Relaxed point defects in NbPd4Pt4 (I4/mmm)

Each is one defect in a periodic cell, named by the atoms that it adds and removes. Nearby atoms may have rearranged, and its site needn't be the most stable one. Unless it was free, the lattice is the bulk crystal's, which may come from another functional.

One interstitial C atom (CNb8Pd32Pt32), relaxed in r2SCAN with the lattice free:
73
Lattice="0 8.3539 -7.9285 -8.3695 0 -7.9285 -16.739 16.7078 -15.8569" pbc="T T T"
Pt -23.743 23.689 -29.736
Pt -22.309 22.237 -27.753
Nb -20.924 20.845 -25.777
Pd -19.511 16.706 -23.782
Pt -22.291 19.519 -23.796
Pt -19.564 19.505 -23.788
Pt -19.579 22.21 -23.779
Nb -25.02 16.706 -23.733
Pd -20.936 15.285 -21.81
Pt -18.101 15.339 -21.809
Pt -15.373 15.335 -21.818
Pd -20.936 18.127 -21.81
Pt -18.101 18.073 -21.809
Pt -15.373 18.077 -21.818
Pd -18.153 20.883 -21.812
Pd -15.324 20.883 -21.812
Pd -19.521 16.706 -19.885
Nb -16.65 16.706 -19.891
Pt -19.579 13.857 -19.846
Pd -16.74 13.944 -19.837
Pt -13.921 13.893 -19.829
Pd -13.963 16.706 -19.836
Pd -16.74 19.468 -19.837
Pt -13.921 19.519 -19.829
Pd -18.165 12.51 -17.848
Pd -15.331 12.538 -17.848
Nb -12.555 12.567 -17.848
Pt -18.072 15.29 -17.848
Pt -15.367 15.348 -17.848
Pd -12.551 15.299 -17.848
Pt -15.367 18.064 -17.848
Pd -12.551 18.113 -17.848
Pd -16.747 11.117 -15.867
Pt -13.939 11.175 -15.872
Pt -11.21 11.201 -15.85
Pd -16.74 13.944 -15.86
Pt -13.921 13.893 -15.867
Pt -11.194 13.907 -15.86
Pd -13.963 16.706 -15.861
Nb -8.392 16.706 -15.871
Pd -11.152 8.352 -15.812
Pd -12.567 6.931 -13.887
Pt -9.732 6.985 -13.887
Pt -9.732 9.719 -13.887
Pt -7.004 9.723 -13.879
Pd -12.567 9.773 -13.887
Nb -12.563 12.529 -13.884
Pd -9.784 12.529 -13.884
Pd -6.955 12.529 -13.884
Pt -11.194 5.553 -11.908
Pd -8.378 5.587 -11.901
Pd -11.142 8.352 -11.915
Nb -8.392 8.352 -11.896
Pd -5.646 8.352 -11.913
Pd -8.378 11.117 -11.901
Pt -11.194 11.151 -11.908
Pt -5.57 11.175 -11.896
Pd -9.796 4.195 -9.92
Pd -6.961 4.167 -9.92
Pd -4.259 6.933 -9.92
Pt -9.75 6.993 -9.92
Pt -7.035 6.986 -9.92
C -2.759 8.352 -9.92
Pt -9.75 9.711 -9.92
Pt -7.035 9.719 -9.92
Pd -4.259 9.771 -9.92
Pd -8.371 2.761 -7.931
Pt -5.57 5.529 -7.943
Pd -8.378 5.587 -7.939
Pd -5.646 8.352 -7.926
Nb -4.194 4.175 -5.955
Pt -2.84 2.848 -3.989
Pt -1.333 1.414 -1.991
